Relaxed structures: P63/mmc Re(0001) on Cmc21 Si2N2O(100)

4 cells of Re(0001) on 1 of Si2N2O(100), with [1-100] along [001]; the film is strained by +1.8% and −0.2% in the plane and −0.4% along its normal. The learned potential PET-MAD placed the film on the substrate, for up to three pairs of terminations. DFT then relaxed up to 6 Å on each side of the interface, with the rest of the substrate held and the rest of the film rigid, and the same atoms of each slab alone.

The interface (N20O10Re24Si20), relaxed in r2SCAN+rVV10:
74
Lattice="4.8488 0 0 0 5.4893 0 0 0 48" pbc="T T F"
O 0.34 1.614 6.853
Si 0.057 1.877 8.322
N 3.216 2.065 8.894
N 0.759 3.452 8.918
Si 2.4 3.494 8.881
N 3.203 4.841 9.412
N 0.746 0.736 9.51
Si 2.412 0.851 9.813
Si 0.031 4.72 9.821
O 2.706 1.145 11.386
O 0.224 4.321 11.386
Si 2.423 0.83 12.955
Si 4.848 4.659 12.955
N 0.749 0.682 13.317
N 3.174 4.807 13.317
N 3.174 2.062 13.894
N 0.749 3.427 13.894
Si 4.848 1.915 14.256
Si 2.423 3.575 14.256
O 0.255 1.574 15.824
O 2.679 3.915 15.824
Si 4.848 1.915 17.392
Si 2.423 3.575 17.392
N 3.174 2.062 17.754
N 0.749 3.427 17.754
N 0.749 0.682 18.331
N 3.174 4.807 18.331
Si 2.423 0.83 18.693
Si 4.848 4.659 18.693
O 2.679 1.171 20.261
O 0.255 4.319 20.261
Si 2.423 0.83 21.829
Si 4.848 4.659 21.829
N 0.749 0.682 22.191
N 3.174 4.807 22.191
N 3.174 2.062 22.768
N 0.749 3.427 22.768
Si 4.848 1.915 23.13
Si 2.423 3.575 23.13
O 0.294 1.543 24.68
O 2.674 3.904 24.706
Si 0.029 1.836 26.251
Si 2.442 3.514 26.269
N 3.198 1.985 26.572
N 0.778 3.333 26.664
N 0.748 0.56 27.161
N 3.222 4.72 27.233
Si 2.421 0.729 27.419
Si 0.064 4.513 27.781
O 2.481 1.167 29.04
Re 0.656 3.933 30.231
Re 0.711 1.183 30.317
Re 3.2 2.599 30.361
Re 3.187 5.197 30.36
Re 2.337 1.167 32.416
Re 4.792 2.544 32.421
Re 2.328 3.909 32.423
Re 4.79 5.269 32.406
Re 0.717 1.16 34.717
Re 3.158 2.539 34.722
Re 0.731 3.908 34.745
Re 3.156 5.286 34.718
Re 2.332 1.16 36.873
Re 4.757 2.533 36.873
Re 2.332 3.905 36.873
Re 4.757 5.277 36.873
Re 0.727 1.163 39.127
Re 3.151 2.535 39.127
Re 0.727 3.908 39.127
Re 3.151 5.28 39.127
Re 2.332 1.164 41.228
Re 4.757 2.536 41.228
Re 2.332 3.909 41.228
Re 4.757 5.281 41.228

The strained slab of P63/mmc Re(0001) alone (Re24), relaxed in r2SCAN+rVV10:
24
Lattice="4.8488 0 0 0 5.4893 0 0 0 24" pbc="T T F"
Re 0.853 1.061 6.566
Re 3.277 2.433 6.566
Re 0.853 3.805 6.566
Re 3.277 5.178 6.567
Re 2.464 1.061 8.639
Re 0.04 2.433 8.639
Re 2.464 3.805 8.639
Re 0.04 5.177 8.639
Re 0.842 1.06 10.951
Re 3.266 2.433 10.951
Re 0.842 3.805 10.951
Re 3.266 5.177 10.951
Re 2.444 1.06 13.098
Re 0.02 2.432 13.098
Re 2.444 3.805 13.098
Re 0.02 5.177 13.098
Re 0.839 1.063 15.353
Re 3.263 2.435 15.353
Re 0.839 3.807 15.353
Re 3.263 5.18 15.353
Re 2.444 1.064 17.453
Re 0.02 2.436 17.453
Re 2.444 3.808 17.453
Re 0.02 5.181 17.453
